Relaxed point defects in Cu2In2SeS3 (C2)

Each is one defect in a periodic cell, named by the atoms that it adds and removes. Nearby atoms may have rearranged, and its site needn't be the most stable one. Unless it was free, the lattice is the bulk crystal's, which may come from another functional.

One interstitial Cl atom (ClCu12In12S18Se6, charge +1), loosely relaxed in HSE06:
49
Lattice="-3.8115 8.3863 -5.008 3.8115 8.3863 5.008 4.9406 0 -10.0207" pbc="T T T"
Cl 1.141 9.648 -12.779
S 2.533 6.738 -11.269
S 2.423 12.503 -11.345
Se 4.964 4.227 -9.963
Se 4.882 9.899 -9.997
In 2.816 2.901 -9.554
In 3.008 8.272 -9.387
In 3.086 13.867 -9.381
S 1.078 9.677 -8.668
Cu 5.603 5.576 -8.01
Cu -0.71 8.353 -8.035
Cu 5.583 11.145 -8.005
S 3.686 6.784 -7.531
S 3.672 12.367 -7.52
S 2.965 1.65 -7.296
Cu 1.769 5.6 -7.046
Cu 1.772 11.135 -7.01
S -0.021 6.9 -6.392
S 6.298 9.681 -6.369
S -0.016 12.461 -6.332
In 4.405 8.239 -5.677
In 4.242 13.936 -5.713
In 4.297 2.941 -5.367
Se 2.536 9.865 -5.049
Se 2.369 15.52 -5.028
Se 2.308 4.432 -4.941
In 0.74 8.167 -4.417
In 0.514 13.863 -4.364
In 0.517 2.68 -4.333
S 4.944 6.861 -3.69
S -1.099 9.653 -3.688
S 4.77 12.615 -3.695
Cu -2.402 7.825 -3.216
Cu 3.072 11.171 -3.059
Cu 3.168 5.566 -2.943
S 1.226 1.193 -2.506
S 1.25 6.766 -2.457
S 1.177 12.363 -2.524
Cu -0.592 5.456 -1.973
Cu 5.335 8.32 -1.978
Cu -0.714 11.171 -1.953
S 3.68 9.756 -1.332
In 1.937 13.799 -0.68
In 1.916 2.612 -0.617
In 1.82 8.276 -0.601
Se 0.056 15.424 -0.051
S 2.437 6.911 1.369
S 2.43 12.48 1.358
Cu 3.156 8.367 3.01

One interstitial Cl atom (ClCu12In12S18Se6, atomic moments summing to 0.9 μB), loosely relaxed in HSE06:
49
Lattice="-3.8115 8.3863 -5.008 3.8115 8.3863 5.008 4.9406 0 -10.0207" pbc="T T T"
Cu 1.817 8.397 -13.065
S 2.497 6.926 -11.429
S 2.492 12.536 -11.325
Se 4.935 9.887 -10.016
Se 4.766 15.495 -9.967
In 3.157 2.538 -9.497
In 2.999 8.281 -9.398
In 2.919 13.884 -9.299
S 1.122 9.877 -8.751
Cl 1.033 6.838 -8.26
Cu 5.804 5.474 -8.104
Cu -0.669 8.337 -8.134
Cu 5.579 11.151 -8.028
S 4.028 6.807 -7.606
S 3.705 1.195 -7.512
S 3.709 12.401 -7.493
Cu 2.365 5.222 -7.327
Cu 1.792 11.223 -7.025
S 6.304 9.632 -6.454
S -0.024 12.499 -6.393
S -0.643 7.345 -5.969
In 4.345 2.779 -5.735
In 4.378 8.266 -5.669
In 4.432 13.883 -5.627
Se 2.377 15.473 -5.19
Se 2.424 4.385 -5.081
Se 2.435 9.854 -5.069
In 0.533 2.75 -4.452
In 0.595 13.83 -4.405
In 0.519 8.396 -4.155
S 5.027 12.235 -3.807
S 4.841 6.942 -3.646
S -1.382 9.858 -3.532
Cu 3.129 11.113 -3.089
Cu 3.086 5.585 -3.02
S 1.271 1.232 -2.616
S 1.302 12.42 -2.501
S 1.218 6.797 -2.441
Cu 5.548 8.459 -2.071
Cu -0.689 5.563 -1.982
Cu -0.608 11.273 -1.912
S 3.755 9.723 -1.37
In 1.952 2.618 -0.654
In 1.899 8.276 -0.585
In 1.708 13.862 -0.527
Se 0.05 4.235 -0.049
S 2.564 6.889 1.337
S 2.445 12.484 1.378
Cu 3.224 8.36 2.987

One interstitial Cl atom (ClCu12In12S18Se6, charge -1), relaxed in HSE06:
49
Lattice="-3.8115 8.3863 -5.008 3.8115 8.3863 5.008 4.9406 0 -10.0207" pbc="T T T"
Cu 1.778 8.385 -13.16
S 2.549 6.994 -11.54
S 2.47 12.465 -11.311
Se 4.821 15.457 -10.062
In 3.154 8.352 -9.47
In 3.102 2.759 -9.316
In 2.977 13.849 -9.312
S 1.179 9.727 -8.698
Cl 1.973 6.411 -8.42
Cu -0.633 8.351 -8.054
Cu 5.881 5.473 -8.032
Cu 5.629 11.151 -8.01
S 4.753 7.42 -7.786
S 3.731 1.214 -7.511
S 3.756 12.417 -7.471
Cu 1.859 11.181 -7.054
Cu 1.054 4.926 -6.896
S 0.039 12.504 -6.434
S -0.262 6.808 -6.302
S 6.438 9.824 -6.303
In 4.354 2.679 -5.64
In 4.489 8.403 -5.638
In 4.579 13.886 -5.565
Se 2.444 4.312 -5.05
Se 2.344 9.727 -5.105
Se 2.61 15.484 -5.076
In 0.769 13.847 -4.486
In 0.557 2.679 -4.403
In 0.464 8.149 -4.373
S 4.674 12.025 -3.828
S 4.916 6.943 -3.669
S -1.367 9.716 -3.746
Cu 3.136 5.611 -3.033
Cu 2.878 10.826 -2.995
S 1.2 12.342 -2.572
S 1.296 1.231 -2.54
S 1.251 6.797 -2.47
Cu -0.729 11.167 -2.096
Cu -0.665 5.582 -2.022
Cu 5.646 8.363 -2.003
S 3.815 9.614 -1.315
In 1.914 2.744 -0.693
In 1.694 13.756 -0.605
In 1.885 8.241 -0.541
Se 0.089 10.022 -0.114
Se 0.048 4.37 0.023
S 2.733 6.854 1.309
S 2.482 12.48 1.357
Cu 3.198 8.424 2.969
